Relaxed surfaces of SLa3Sb2 (P-3m1)

Miller indices refer to the conventional cell with roughly a = 4.5 Å, c = 10.8 Å. A slab's termination, or an adsorbate's site, needn't be the most stable one. Unless it was free, the lattice is the bulk crystal's, which may come from another functional.

A (01-12) slab (15 La, 5 S and 10 Sb atoms), relaxed in r2SCAN+rVV10:
30
Lattice="4.4713 0 0 0 13.3658 0 0 0 28.4923" pbc="T T F"
Sb 2.236 6.779 7.704
Sb 2.236 2.082 7.879
La 0 4.417 7.944
La 0 9.076 7.972
S 2.236 11.165 8.06
La 0 13.226 8.279
La 2.236 6.671 11.034
Sb 0 9.008 11.044
S 0 0.011 11.143
Sb 0 4.352 11.092
La 2.236 11.322 11.081
La 2.236 2.064 11.215
La 0 0.191 14.169
S 2.236 2.244 14.246
Sb 2.236 6.602 14.233
La 0 8.927 14.246
La 0 4.296 14.323
Sb 2.236 11.252 14.259
La 2.236 2.423 17.277
S 0 4.476 17.35
Sb 0 0.135 17.4
La 2.236 6.531 17.411
Sb 0 8.845 17.448
La 2.236 11.182 17.458
La 0 4.627 20.213
S 2.236 6.688 20.432
La 0 0.071 20.548
La 0 8.777 20.521
Sb 2.236 2.405 20.613
Sb 2.236 11.075 20.788

A (01-13) slab (30 La, 10 S and 20 Sb atoms), relaxed in r2SCAN+rVV10:
60
Lattice="8.9427 0 0 -2.2357 15.9254 0 0 0 28.8837" pbc="T T F"
S 6.708 15.598 8.013
La -0.169 13.725 8.255
La 4.641 13.726 8.253
Sb 2.237 11.591 8.398
Sb 6.706 11.447 8.461
La 0.032 9.248 9.151
La 4.439 9.246 9.153
Sb 2.232 6.982 9.52
Sb 6.71 7.01 9.519
La -0.009 4.929 10.405
La 4.48 4.945 10.42
S 2.25 2.903 10.608
S 6.693 2.901 10.603
La 0.001 0.828 10.683
La 4.47 0.955 11.002
Sb 0.026 14.511 11.241
Sb 4.446 14.511 11.24
La 2.236 12.189 11.73
La 6.707 12.162 11.737
Sb 0.006 9.911 12.206
Sb 4.465 9.912 12.204
La 2.237 7.681 12.799
La 6.706 7.68 12.793
S 0 5.66 13.177
S 4.471 5.665 13.19
La 2.228 3.635 13.54
La 6.713 3.638 13.542
Sb 0 1.363 13.934
Sb 4.472 1.378 14.036
La 0 15.024 14.442
La 4.471 15.024 14.442
Sb 6.707 12.746 14.848
Sb 2.236 12.76 14.95
La 0.007 10.489 15.344
La 4.465 10.485 15.342
S 2.236 8.463 15.707
S 6.707 8.459 15.694
La -0.002 6.442 16.085
La 4.473 6.443 16.09
Sb 2.229 4.212 16.678
Sb 6.713 4.212 16.68
La 4.472 1.961 17.146
La 0 1.934 17.154
Sb -0.026 15.538 17.643
Sb 4.497 15.537 17.643
La 6.708 13.168 17.882
La 2.235 13.296 18.2
S -0.015 11.22 18.276
S 4.486 11.222 18.281
La 2.244 9.194 18.478
La 6.699 9.178 18.464
Sb 0.003 7.141 19.363
Sb 4.468 7.113 19.365
La 2.204 4.876 19.733
La 6.739 4.878 19.731
Sb 4.472 2.676 20.423
Sb -0.001 2.532 20.486
La 2.405 0.399 20.629
La 6.538 0.397 20.631
S 2.235 14.451 20.87
